Relaxed structures from a DFT study of O on N's site in BN (F-43m)

They can include metastable forms and reference structures, such as a clean host or a free molecule. Learned potentials proposed many of the starting structures, and made any amorphous part.

A periodic cell (108 B, 107 N and 1 O atoms, charge +1), relaxed in HSE06:
216
Lattice="0 10.8294 0 -10.8294 0 0 0 0 10.8294" pbc="T T T"
B -3.613 0.001 -0.001
B -0.047 0.046 0.045
B -1.813 1.812 0.005
B -3.611 3.61 -0.001
B -0.002 3.612 -0.001
B -9.023 5.411 -0.001
B -5.414 5.413 -0.001
B -7.212 7.211 0.005
B -8.979 8.977 0.045
B -5.412 9.023 -0.001
N -9.93 0.896 0.895
N -6.321 0.899 0.898
N -2.709 0.903 0.902
N -8.125 2.703 0.898
N -4.514 2.706 0.9
N -0.904 2.707 0.902
N -9.927 4.511 0.9
N -6.318 4.51 0.9
N -2.707 4.512 0.9
N -8.122 6.316 0.902
N -4.512 6.317 0.9
N -0.9 6.32 0.898
N -9.925 8.127 0.895
N -6.317 8.12 0.902
N -2.705 8.124 0.898
N -8.128 9.923 0.895
N -4.513 9.926 0.9
N -0.897 9.929 0.895
B -5.415 -0.001 1.803
B -1.813 0.006 1.811
B -7.22 1.804 1.803
B -3.613 1.807 1.805
B -0.007 1.812 1.811
B -9.025 3.61 1.803
B -5.415 3.609 1.804
B -1.808 3.612 1.805
B -7.217 5.411 1.805
B -3.61 5.414 1.804
B 0 5.414 1.803
B -9.018 7.211 1.811
B -5.412 7.217 1.805
B -1.805 7.219 1.803
B -10.828 9.026 1.811
B -7.212 9.017 1.811
B -3.611 9.024 1.803
B -9.027 10.827 1.811
N -8.125 0.899 2.702
N -4.514 0.901 2.705
N -0.904 0.903 2.706
N -9.928 2.705 2.704
N -6.319 2.705 2.704
N -2.708 2.707 2.706
N -8.123 4.51 2.705
N -4.513 4.511 2.705
N -0.903 4.512 2.705
N -9.927 6.318 2.704
N -6.317 6.316 2.706
N -2.706 6.318 2.704
N -8.122 8.12 2.706
N -4.512 8.122 2.705
N -0.9 8.124 2.702
N -9.927 9.926 2.706
N -6.319 9.925 2.704
N -2.707 9.927 2.704
B -7.219 -0.001 3.608
B -3.611 0.001 3.609
B -0.002 0.001 3.611
B -9.025 1.805 3.608
B -5.415 1.805 3.608
B -1.808 1.807 3.611
B -7.219 3.609 3.608
B -3.611 3.61 3.609
B -0.001 3.61 3.609
B -9.024 5.413 3.609
B -5.414 5.413 3.609
B -1.806 5.414 3.608
B -7.217 7.217 3.611
B -3.61 7.218 3.608
B 0 7.218 3.608
B -9.023 9.023 3.611
B -5.414 9.023 3.609
B -1.806 9.024 3.608
N -9.927 0.901 4.511
N -6.318 0.901 4.509
N -2.707 0.901 4.512
N -8.123 2.706 4.509
N -4.513 2.706 4.51
N -0.903 2.706 4.512
N -9.927 4.511 4.51
N -6.318 4.511 4.51
N -2.708 4.511 4.51
N -8.123 6.317 4.512
N -4.513 6.317 4.51
N -0.903 6.317 4.509
N -9.927 8.122 4.511
N -6.318 8.122 4.512
N -2.707 8.122 4.509
N -8.123 9.926 4.51
N -4.513 9.926 4.51
N -0.903 9.926 4.511
B -9.023 0.001 5.409
B -5.414 0.001 5.412
B -1.806 -0.001 5.412
B -7.217 1.807 5.41
B -3.61 1.805 5.413
B 0 1.805 5.412
B -9.024 3.61 5.412
B -5.414 3.61 5.412
B -1.806 3.609 5.413
B -7.219 5.414 5.413
B -3.611 5.413 5.412
B -0.001 5.413 5.412
B -9.025 7.219 5.412
B -5.415 7.218 5.413
B -1.808 7.217 5.41
B -7.219 9.024 5.412
B -3.611 9.023 5.412
B -0.002 9.023 5.409
N -8.122 0.903 6.315
N -4.512 0.901 6.316
N -0.9 0.899 6.319
N -9.927 2.705 6.317
N -6.317 2.707 6.315
N -2.706 2.705 6.317
N -8.123 4.513 6.316
N -4.513 4.511 6.316
N -0.902 4.51 6.316
N -9.928 6.318 6.317
N -6.319 6.318 6.317
N -2.708 6.316 6.315
N -8.125 8.124 6.319
N -4.514 8.122 6.316
N -0.904 8.12 6.315
N -9.927 9.926 6.315
N -6.319 9.927 6.317
N -2.707 9.925 6.317
B -7.212 0.006 7.21
B -3.61 -0.001 7.217
B -9.018 1.812 7.21
B -5.412 1.807 7.215
B -1.805 1.804 7.218
B -7.217 3.612 7.215
B -3.61 3.609 7.217
B 0 3.61 7.217
B -9.025 5.414 7.217
B -5.415 5.414 7.217
B -1.808 5.411 7.215
B -7.22 7.219 7.218
B -3.613 7.217 7.215
B -0.007 7.211 7.21
B -9.027 9.026 7.21
B -5.415 9.024 7.217
B -1.813 9.017 7.21
B -10.828 10.827 7.21
N -9.925 0.896 8.126
N -6.317 0.903 8.119
N -2.705 0.899 8.123
N -8.122 2.707 8.119
N -4.512 2.706 8.121
N -0.9 2.703 8.123
N -9.927 4.511 8.121
N -6.318 4.513 8.121
N -2.707 4.51 8.121
N -8.125 6.32 8.123
N -4.514 6.317 8.121
N -0.904 6.316 8.119
N -9.93 8.127 8.126
N -6.321 8.124 8.123
N -2.709 8.12 8.119
N -8.128 9.929 8.126
N -4.513 9.926 8.121
N -0.897 9.923 8.126
B -8.978 0.046 8.976
B -5.412 0.001 9.021
B -10.828 1.812 9.025
B -7.212 1.812 9.016
B -3.61 1.805 9.023
B -9.023 3.613 9.021
B -5.414 3.61 9.021
B -1.806 3.61 9.023
B -7.219 5.414 9.023
B -3.611 5.413 9.021
B -0.002 5.411 9.021
B -9.027 7.211 9.025
B -5.415 7.219 9.023
B -1.813 7.211 9.016
B -7.212 9.026 9.025
B -3.613 9.023 9.021
B -0.047 8.978 8.976
B -1.813 10.827 9.025
N -8.128 0.896 9.922
N -4.513 0.901 9.925
N -0.897 0.896 9.928
N -9.927 2.707 9.925
N -6.319 2.705 9.924
N -2.707 2.705 9.926
N -8.123 4.511 9.925
N -4.513 4.511 9.925
N -0.903 4.511 9.925
N -9.927 6.316 9.925
N -6.319 6.318 9.926
N -2.707 6.318 9.925
N -8.128 8.127 9.928
N -4.513 8.122 9.925
N -0.897 8.127 9.923
O -9.927 9.926 9.925
N -6.317 9.926 9.925
N -2.708 9.926 9.925
B -9.027 1.812 10.826
B -5.415 1.805 10.827
B -7.219 3.61 10.827
B -1.806 5.414 10.827
B -10.828 7.211 10.826
B -3.611 7.218 10.827
B -1.813 9.026 10.826
B -7.212 10.827 10.825

The perfect supercell (108 B and 108 N atoms), relaxed in DD-r2SCAN:
216
Lattice="0 10.8294 0 -10.8294 0 0 0 0 10.8294" pbc="T T T"
B -7.22 0 0
B -3.61 0 0
B 0 0 0
B -9.025 1.805 0
B -5.415 1.805 0
B -1.805 1.805 0
B -7.22 3.61 0
B -3.61 3.61 0
B 0 3.61 0
B -9.025 5.415 0
B -5.415 5.415 0
B -1.805 5.415 0
B -7.22 7.22 0
B -3.61 7.22 0
B 0 7.22 0
B -9.025 9.025 0
B -5.415 9.025 0
B -1.805 9.025 0
N -9.927 0.902 0.902
N -6.317 0.902 0.902
N -2.707 0.902 0.902
N -8.122 2.707 0.902
N -4.512 2.707 0.902
N -0.902 2.707 0.902
N -9.927 4.512 0.902
N -6.317 4.512 0.902
N -2.707 4.512 0.902
N -8.122 6.317 0.902
N -4.512 6.317 0.902
N -0.902 6.317 0.902
N -9.927 8.122 0.902
N -6.317 8.122 0.902
N -2.707 8.122 0.902
N -8.122 9.927 0.902
N -4.512 9.927 0.902
N -0.902 9.927 0.902
B -9.025 0 1.805
B -5.415 0 1.805
B -1.805 0 1.805
B -7.22 1.805 1.805
B -3.61 1.805 1.805
B 0 1.805 1.805
B -9.025 3.61 1.805
B -5.415 3.61 1.805
B -1.805 3.61 1.805
B -7.22 5.415 1.805
B -3.61 5.415 1.805
B 0 5.415 1.805
B -9.025 7.22 1.805
B -5.415 7.22 1.805
B -1.805 7.22 1.805
B -7.22 9.025 1.805
B -3.61 9.025 1.805
B 0 9.025 1.805
N -8.122 0.902 2.707
N -4.512 0.902 2.707
N -0.902 0.902 2.707
N -9.927 2.707 2.707
N -6.317 2.707 2.707
N -2.707 2.707 2.707
N -8.122 4.512 2.707
N -4.512 4.512 2.707
N -0.902 4.512 2.707
N -9.927 6.317 2.707
N -6.317 6.317 2.707
N -2.707 6.317 2.707
N -8.122 8.122 2.707
N -4.512 8.122 2.707
N -0.902 8.122 2.707
N -9.927 9.927 2.707
N -6.317 9.927 2.707
N -2.707 9.927 2.707
B -7.22 0 3.61
B -3.61 0 3.61
B 0 0 3.61
B -9.025 1.805 3.61
B -5.415 1.805 3.61
B -1.805 1.805 3.61
B -7.22 3.61 3.61
B -3.61 3.61 3.61
B 0 3.61 3.61
B -9.025 5.415 3.61
B -5.415 5.415 3.61
B -1.805 5.415 3.61
B -7.22 7.22 3.61
B -3.61 7.22 3.61
B 0 7.22 3.61
B -9.025 9.025 3.61
B -5.415 9.025 3.61
B -1.805 9.025 3.61
N -9.927 0.902 4.512
N -6.317 0.902 4.512
N -2.707 0.902 4.512
N -8.122 2.707 4.512
N -4.512 2.707 4.512
N -0.902 2.707 4.512
N -9.927 4.512 4.512
N -6.317 4.512 4.512
N -2.707 4.512 4.512
N -8.122 6.317 4.512
N -4.512 6.317 4.512
N -0.902 6.317 4.512
N -9.927 8.122 4.512
N -6.317 8.122 4.512
N -2.707 8.122 4.512
N -8.122 9.927 4.512
N -4.512 9.927 4.512
N -0.902 9.927 4.512
B -9.025 0 5.415
B -5.415 0 5.415
B -1.805 0 5.415
B -7.22 1.805 5.415
B -3.61 1.805 5.415
B 0 1.805 5.415
B -9.025 3.61 5.415
B -5.415 3.61 5.415
B -1.805 3.61 5.415
B -7.22 5.415 5.415
B -3.61 5.415 5.415
B 0 5.415 5.415
B -9.025 7.22 5.415
B -5.415 7.22 5.415
B -1.805 7.22 5.415
B -7.22 9.025 5.415
B -3.61 9.025 5.415
B 0 9.025 5.415
N -8.122 0.902 6.317
N -4.512 0.902 6.317
N -0.902 0.902 6.317
N -9.927 2.707 6.317
N -6.317 2.707 6.317
N -2.707 2.707 6.317
N -8.122 4.512 6.317
N -4.512 4.512 6.317
N -0.902 4.512 6.317
N -9.927 6.317 6.317
N -6.317 6.317 6.317
N -2.707 6.317 6.317
N -8.122 8.122 6.317
N -4.512 8.122 6.317
N -0.902 8.122 6.317
N -9.927 9.927 6.317
N -6.317 9.927 6.317
N -2.707 9.927 6.317
B -7.22 0 7.22
B -3.61 0 7.22
B 0 0 7.22
B -9.025 1.805 7.22
B -5.415 1.805 7.22
B -1.805 1.805 7.22
B -7.22 3.61 7.22
B -3.61 3.61 7.22
B 0 3.61 7.22
B -9.025 5.415 7.22
B -5.415 5.415 7.22
B -1.805 5.415 7.22
B -7.22 7.22 7.22
B -3.61 7.22 7.22
B 0 7.22 7.22
B -9.025 9.025 7.22
B -5.415 9.025 7.22
B -1.805 9.025 7.22
N -9.927 0.902 8.122
N -6.317 0.902 8.122
N -2.707 0.902 8.122
N -8.122 2.707 8.122
N -4.512 2.707 8.122
N -0.902 2.707 8.122
N -9.927 4.512 8.122
N -6.317 4.512 8.122
N -2.707 4.512 8.122
N -8.122 6.317 8.122
N -4.512 6.317 8.122
N -0.902 6.317 8.122
N -9.927 8.122 8.122
N -6.317 8.122 8.122
N -2.707 8.122 8.122
N -8.122 9.927 8.122
N -4.512 9.927 8.122
N -0.902 9.927 8.122
B -9.025 0 9.025
B -5.415 0 9.025
B -1.805 0 9.025
B -7.22 1.805 9.025
B -3.61 1.805 9.025
B 0 1.805 9.025
B -9.025 3.61 9.025
B -5.415 3.61 9.025
B -1.805 3.61 9.025
B -7.22 5.415 9.025
B -3.61 5.415 9.025
B 0 5.415 9.025
B -9.025 7.22 9.025
B -5.415 7.22 9.025
B -1.805 7.22 9.025
B -7.22 9.025 9.025
B -3.61 9.025 9.025
B 0 9.025 9.025
N -8.122 0.902 9.927
N -4.512 0.902 9.927
N -0.902 0.902 9.927
N -9.927 2.707 9.927
N -6.317 2.707 9.927
N -2.707 2.707 9.927
N -8.122 4.512 9.927
N -4.512 4.512 9.927
N -0.902 4.512 9.927
N -9.927 6.317 9.927
N -6.317 6.317 9.927
N -2.707 6.317 9.927
N -8.122 8.122 9.927
N -4.512 8.122 9.927
N -0.902 8.122 9.927
N -9.927 9.927 9.927
N -6.317 9.927 9.927
N -2.707 9.927 9.927

The perfect supercell (108 B and 108 N atoms), relaxed in HISS:
216
Lattice="0 10.8294 0 -10.8294 0 0 0 0 10.8294" pbc="T T T"
B -7.22 0 0
B -3.61 0 0
B 0 0 0
B -9.025 1.805 0
B -5.415 1.805 0
B -1.805 1.805 0
B -7.22 3.61 0
B -3.61 3.61 0
B 0 3.61 0
B -9.025 5.415 0
B -5.415 5.415 0
B -1.805 5.415 0
B -7.22 7.22 0
B -3.61 7.22 0
B 0 7.22 0
B -9.025 9.025 0
B -5.415 9.025 0
B -1.805 9.025 0
N -9.927 0.902 0.902
N -6.317 0.902 0.902
N -2.707 0.902 0.902
N -8.122 2.707 0.902
N -4.512 2.707 0.902
N -0.902 2.707 0.902
N -9.927 4.512 0.902
N -6.317 4.512 0.902
N -2.707 4.512 0.902
N -8.122 6.317 0.902
N -4.512 6.317 0.902
N -0.902 6.317 0.902
N -9.927 8.122 0.902
N -6.317 8.122 0.902
N -2.707 8.122 0.902
N -8.122 9.927 0.902
N -4.512 9.927 0.902
N -0.902 9.927 0.902
B -9.025 0 1.805
B -5.415 0 1.805
B -1.805 0 1.805
B -7.22 1.805 1.805
B -3.61 1.805 1.805
B 0 1.805 1.805
B -9.025 3.61 1.805
B -5.415 3.61 1.805
B -1.805 3.61 1.805
B -7.22 5.415 1.805
B -3.61 5.415 1.805
B 0 5.415 1.805
B -9.025 7.22 1.805
B -5.415 7.22 1.805
B -1.805 7.22 1.805
B -7.22 9.025 1.805
B -3.61 9.025 1.805
B 0 9.025 1.805
N -8.122 0.902 2.707
N -4.512 0.902 2.707
N -0.902 0.902 2.707
N -9.927 2.707 2.707
N -6.317 2.707 2.707
N -2.707 2.707 2.707
N -8.122 4.512 2.707
N -4.512 4.512 2.707
N -0.902 4.512 2.707
N -9.927 6.317 2.707
N -6.317 6.317 2.707
N -2.707 6.317 2.707
N -8.122 8.122 2.707
N -4.512 8.122 2.707
N -0.902 8.122 2.707
N -9.927 9.927 2.707
N -6.317 9.927 2.707
N -2.707 9.927 2.707
B -7.22 0 3.61
B -3.61 0 3.61
B 0 0 3.61
B -9.025 1.805 3.61
B -5.415 1.805 3.61
B -1.805 1.805 3.61
B -7.22 3.61 3.61
B -3.61 3.61 3.61
B 0 3.61 3.61
B -9.025 5.415 3.61
B -5.415 5.415 3.61
B -1.805 5.415 3.61
B -7.22 7.22 3.61
B -3.61 7.22 3.61
B 0 7.22 3.61
B -9.025 9.025 3.61
B -5.415 9.025 3.61
B -1.805 9.025 3.61
N -9.927 0.902 4.512
N -6.317 0.902 4.512
N -2.707 0.902 4.512
N -8.122 2.707 4.512
N -4.512 2.707 4.512
N -0.902 2.707 4.512
N -9.927 4.512 4.512
N -6.317 4.512 4.512
N -2.707 4.512 4.512
N -8.122 6.317 4.512
N -4.512 6.317 4.512
N -0.902 6.317 4.512
N -9.927 8.122 4.512
N -6.317 8.122 4.512
N -2.707 8.122 4.512
N -8.122 9.927 4.512
N -4.512 9.927 4.512
N -0.902 9.927 4.512
B -9.025 0 5.415
B -5.415 0 5.415
B -1.805 0 5.415
B -7.22 1.805 5.415
B -3.61 1.805 5.415
B 0 1.805 5.415
B -9.025 3.61 5.415
B -5.415 3.61 5.415
B -1.805 3.61 5.415
B -7.22 5.415 5.415
B -3.61 5.415 5.415
B 0 5.415 5.415
B -9.025 7.22 5.415
B -5.415 7.22 5.415
B -1.805 7.22 5.415
B -7.22 9.025 5.415
B -3.61 9.025 5.415
B 0 9.025 5.415
N -8.122 0.902 6.317
N -4.512 0.902 6.317
N -0.902 0.902 6.317
N -9.927 2.707 6.317
N -6.317 2.707 6.317
N -2.707 2.707 6.317
N -8.122 4.512 6.317
N -4.512 4.512 6.317
N -0.902 4.512 6.317
N -9.927 6.317 6.317
N -6.317 6.317 6.317
N -2.707 6.317 6.317
N -8.122 8.122 6.317
N -4.512 8.122 6.317
N -0.902 8.122 6.317
N -9.927 9.927 6.317
N -6.317 9.927 6.317
N -2.707 9.927 6.317
B -7.22 0 7.22
B -3.61 0 7.22
B 0 0 7.22
B -9.025 1.805 7.22
B -5.415 1.805 7.22
B -1.805 1.805 7.22
B -7.22 3.61 7.22
B -3.61 3.61 7.22
B 0 3.61 7.22
B -9.025 5.415 7.22
B -5.415 5.415 7.22
B -1.805 5.415 7.22
B -7.22 7.22 7.22
B -3.61 7.22 7.22
B 0 7.22 7.22
B -9.025 9.025 7.22
B -5.415 9.025 7.22
B -1.805 9.025 7.22
N -9.927 0.902 8.122
N -6.317 0.902 8.122
N -2.707 0.902 8.122
N -8.122 2.707 8.122
N -4.512 2.707 8.122
N -0.902 2.707 8.122
N -9.927 4.512 8.122
N -6.317 4.512 8.122
N -2.707 4.512 8.122
N -8.122 6.317 8.122
N -4.512 6.317 8.122
N -0.902 6.317 8.122
N -9.927 8.122 8.122
N -6.317 8.122 8.122
N -2.707 8.122 8.122
N -8.122 9.927 8.122
N -4.512 9.927 8.122
N -0.902 9.927 8.122
B -9.025 0 9.025
B -5.415 0 9.025
B -1.805 0 9.025
B -7.22 1.805 9.025
B -3.61 1.805 9.025
B 0 1.805 9.025
B -9.025 3.61 9.025
B -5.415 3.61 9.025
B -1.805 3.61 9.025
B -7.22 5.415 9.025
B -3.61 5.415 9.025
B 0 5.415 9.025
B -9.025 7.22 9.025
B -5.415 7.22 9.025
B -1.805 7.22 9.025
B -7.22 9.025 9.025
B -3.61 9.025 9.025
B 0 9.025 9.025
N -8.122 0.902 9.927
N -4.512 0.902 9.927
N -0.902 0.902 9.927
N -9.927 2.707 9.927
N -6.317 2.707 9.927
N -2.707 2.707 9.927
N -8.122 4.512 9.927
N -4.512 4.512 9.927
N -0.902 4.512 9.927
N -9.927 6.317 9.927
N -6.317 6.317 9.927
N -2.707 6.317 9.927
N -8.122 8.122 9.927
N -4.512 8.122 9.927
N -0.902 8.122 9.927
N -9.927 9.927 9.927
N -6.317 9.927 9.927
N -2.707 9.927 9.927

The perfect supercell (108 B and 108 N atoms), relaxed in r2SCAN:
216
Lattice="0 10.8294 0 -10.8294 0 0 0 0 10.8294" pbc="T T T"
B -7.22 0 0
B -3.61 0 0
B 0 0 0
B -9.025 1.805 0
B -5.415 1.805 0
B -1.805 1.805 0
B -7.22 3.61 0
B -3.61 3.61 0
B 0 3.61 0
B -9.025 5.415 0
B -5.415 5.415 0
B -1.805 5.415 0
B -7.22 7.22 0
B -3.61 7.22 0
B 0 7.22 0
B -9.025 9.025 0
B -5.415 9.025 0
B -1.805 9.025 0
N -9.927 0.902 0.902
N -6.317 0.902 0.902
N -2.707 0.902 0.902
N -8.122 2.707 0.902
N -4.512 2.707 0.902
N -0.902 2.707 0.902
N -9.927 4.512 0.902
N -6.317 4.512 0.902
N -2.707 4.512 0.902
N -8.122 6.317 0.902
N -4.512 6.317 0.902
N -0.902 6.317 0.902
N -9.927 8.122 0.902
N -6.317 8.122 0.902
N -2.707 8.122 0.902
N -8.122 9.927 0.902
N -4.512 9.927 0.902
N -0.902 9.927 0.902
B -9.025 0 1.805
B -5.415 0 1.805
B -1.805 0 1.805
B -7.22 1.805 1.805
B -3.61 1.805 1.805
B 0 1.805 1.805
B -9.025 3.61 1.805
B -5.415 3.61 1.805
B -1.805 3.61 1.805
B -7.22 5.415 1.805
B -3.61 5.415 1.805
B 0 5.415 1.805
B -9.025 7.22 1.805
B -5.415 7.22 1.805
B -1.805 7.22 1.805
B -7.22 9.025 1.805
B -3.61 9.025 1.805
B 0 9.025 1.805
N -8.122 0.902 2.707
N -4.512 0.902 2.707
N -0.902 0.902 2.707
N -9.927 2.707 2.707
N -6.317 2.707 2.707
N -2.707 2.707 2.707
N -8.122 4.512 2.707
N -4.512 4.512 2.707
N -0.902 4.512 2.707
N -9.927 6.317 2.707
N -6.317 6.317 2.707
N -2.707 6.317 2.707
N -8.122 8.122 2.707
N -4.512 8.122 2.707
N -0.902 8.122 2.707
N -9.927 9.927 2.707
N -6.317 9.927 2.707
N -2.707 9.927 2.707
B -7.22 0 3.61
B -3.61 0 3.61
B 0 0 3.61
B -9.025 1.805 3.61
B -5.415 1.805 3.61
B -1.805 1.805 3.61
B -7.22 3.61 3.61
B -3.61 3.61 3.61
B 0 3.61 3.61
B -9.025 5.415 3.61
B -5.415 5.415 3.61
B -1.805 5.415 3.61
B -7.22 7.22 3.61
B -3.61 7.22 3.61
B 0 7.22 3.61
B -9.025 9.025 3.61
B -5.415 9.025 3.61
B -1.805 9.025 3.61
N -9.927 0.902 4.512
N -6.317 0.902 4.512
N -2.707 0.902 4.512
N -8.122 2.707 4.512
N -4.512 2.707 4.512
N -0.902 2.707 4.512
N -9.927 4.512 4.512
N -6.317 4.512 4.512
N -2.707 4.512 4.512
N -8.122 6.317 4.512
N -4.512 6.317 4.512
N -0.902 6.317 4.512
N -9.927 8.122 4.512
N -6.317 8.122 4.512
N -2.707 8.122 4.512
N -8.122 9.927 4.512
N -4.512 9.927 4.512
N -0.902 9.927 4.512
B -9.025 0 5.415
B -5.415 0 5.415
B -1.805 0 5.415
B -7.22 1.805 5.415
B -3.61 1.805 5.415
B 0 1.805 5.415
B -9.025 3.61 5.415
B -5.415 3.61 5.415
B -1.805 3.61 5.415
B -7.22 5.415 5.415
B -3.61 5.415 5.415
B 0 5.415 5.415
B -9.025 7.22 5.415
B -5.415 7.22 5.415
B -1.805 7.22 5.415
B -7.22 9.025 5.415
B -3.61 9.025 5.415
B 0 9.025 5.415
N -8.122 0.902 6.317
N -4.512 0.902 6.317
N -0.902 0.902 6.317
N -9.927 2.707 6.317
N -6.317 2.707 6.317
N -2.707 2.707 6.317
N -8.122 4.512 6.317
N -4.512 4.512 6.317
N -0.902 4.512 6.317
N -9.927 6.317 6.317
N -6.317 6.317 6.317
N -2.707 6.317 6.317
N -8.122 8.122 6.317
N -4.512 8.122 6.317
N -0.902 8.122 6.317
N -9.927 9.927 6.317
N -6.317 9.927 6.317
N -2.707 9.927 6.317
B -7.22 0 7.22
B -3.61 0 7.22
B 0 0 7.22
B -9.025 1.805 7.22
B -5.415 1.805 7.22
B -1.805 1.805 7.22
B -7.22 3.61 7.22
B -3.61 3.61 7.22
B 0 3.61 7.22
B -9.025 5.415 7.22
B -5.415 5.415 7.22
B -1.805 5.415 7.22
B -7.22 7.22 7.22
B -3.61 7.22 7.22
B 0 7.22 7.22
B -9.025 9.025 7.22
B -5.415 9.025 7.22
B -1.805 9.025 7.22
N -9.927 0.902 8.122
N -6.317 0.902 8.122
N -2.707 0.902 8.122
N -8.122 2.707 8.122
N -4.512 2.707 8.122
N -0.902 2.707 8.122
N -9.927 4.512 8.122
N -6.317 4.512 8.122
N -2.707 4.512 8.122
N -8.122 6.317 8.122
N -4.512 6.317 8.122
N -0.902 6.317 8.122
N -9.927 8.122 8.122
N -6.317 8.122 8.122
N -2.707 8.122 8.122
N -8.122 9.927 8.122
N -4.512 9.927 8.122
N -0.902 9.927 8.122
B -9.025 0 9.025
B -5.415 0 9.025
B -1.805 0 9.025
B -7.22 1.805 9.025
B -3.61 1.805 9.025
B 0 1.805 9.025
B -9.025 3.61 9.025
B -5.415 3.61 9.025
B -1.805 3.61 9.025
B -7.22 5.415 9.025
B -3.61 5.415 9.025
B 0 5.415 9.025
B -9.025 7.22 9.025
B -5.415 7.22 9.025
B -1.805 7.22 9.025
B -7.22 9.025 9.025
B -3.61 9.025 9.025
B 0 9.025 9.025
N -8.122 0.902 9.927
N -4.512 0.902 9.927
N -0.902 0.902 9.927
N -9.927 2.707 9.927
N -6.317 2.707 9.927
N -2.707 2.707 9.927
N -8.122 4.512 9.927
N -4.512 4.512 9.927
N -0.902 4.512 9.927
N -9.927 6.317 9.927
N -6.317 6.317 9.927
N -2.707 6.317 9.927
N -8.122 8.122 9.927
N -4.512 8.122 9.927
N -0.902 8.122 9.927
N -9.927 9.927 9.927
N -6.317 9.927 9.927
N -2.707 9.927 9.927

The perfect supercell (48 B and 48 N atoms), relaxed in HSE06:
96
Lattice="7.2196 -3.6098 3.6098 7.2196 -1.8049 -5.4147 0 9.0245 -1.8049" pbc="T T T"
N 6.318 6.317 -6.317
B 7.219 1.805 -5.415
B 9.024 3.61 -5.415
B 7.219 5.415 -5.415
B 5.414 7.22 -5.415
N 8.123 -0.903 -4.512
N 6.318 0.902 -4.512
N 9.928 0.902 -4.512
N 8.123 2.707 -4.512
N 6.318 4.512 -4.512
N 9.928 4.512 -4.512
N 4.513 6.317 -4.512
B 9.024 -1.805 -3.61
B 7.219 0 -3.61
B 10.829 0 -3.61
B 5.414 1.805 -3.61
B 9.024 1.805 -3.61
B 12.633 1.805 -3.61
B 3.609 3.61 -3.61
B 7.219 3.61 -3.61
B 10.829 3.61 -3.61
B 5.414 5.415 -3.61
B 9.024 5.415 -3.61
B 3.609 7.22 -3.61
N 8.123 -2.707 -2.707
N 11.733 -2.707 -2.707
N 6.318 -0.903 -2.707
N 9.928 -0.903 -2.707
N 13.538 -0.903 -2.707
N 4.513 0.902 -2.707
N 8.123 0.902 -2.707
N 11.733 0.902 -2.707
N 2.708 2.707 -2.707
N 6.318 2.707 -2.707
N 9.928 2.707 -2.707
N 4.513 4.512 -2.707
N 8.123 4.512 -2.707
N 2.708 6.317 -2.707
N 6.318 6.317 -2.707
B 12.633 -3.61 -1.805
B 7.219 -1.805 -1.805
B 10.829 -1.805 -1.805
B 5.414 0 -1.805
B 9.024 0 -1.805
B 12.633 0 -1.805
B 3.609 1.805 -1.805
B 7.219 1.805 -1.805
B 10.829 1.805 -1.805
B 1.804 3.61 -1.805
B 5.414 3.61 -1.805
B 9.024 3.61 -1.805
B 3.609 5.415 -1.805
B 7.219 5.415 -1.805
B 1.804 7.22 -1.805
N 11.733 -4.512 -0.902
N 9.928 -2.707 -0.902
N 4.513 -0.903 -0.902
N 8.123 -0.903 -0.902
N 11.733 -0.903 -0.902
N 2.708 0.902 -0.902
N 6.318 0.902 -0.902
N 9.928 0.902 -0.902
N 0.903 2.707 -0.902
N 4.513 2.707 -0.902
N 8.123 2.707 -0.902
N 2.708 4.512 -0.902
N 6.318 4.512 -0.902
N 9.928 4.512 -0.902
N 0.903 6.317 -0.902
N 4.513 6.317 -0.902
B 10.829 -3.61 0
B 5.414 -1.805 0
B 9.024 -1.805 0
B -0.001 0 0
B 3.609 0 0
B 7.219 0 0
B 1.804 1.805 0
B 5.414 1.805 0
B 9.024 1.805 0
B 3.609 3.61 0
B 7.219 3.61 0
B 5.414 5.415 0
N 8.123 -2.707 0.902
N 2.708 -0.903 0.902
N 6.318 -0.903 0.902
N 4.513 0.902 0.902
N 8.123 0.902 0.902
N 6.318 2.707 0.902
N 4.513 4.512 0.902
N 8.123 4.512 0.902
B 9.024 -3.61 1.805
B 3.609 -1.805 1.805
B 7.219 -1.805 1.805
B 5.414 0 1.805
B 7.219 1.805 1.805
N 6.318 -2.707 2.707
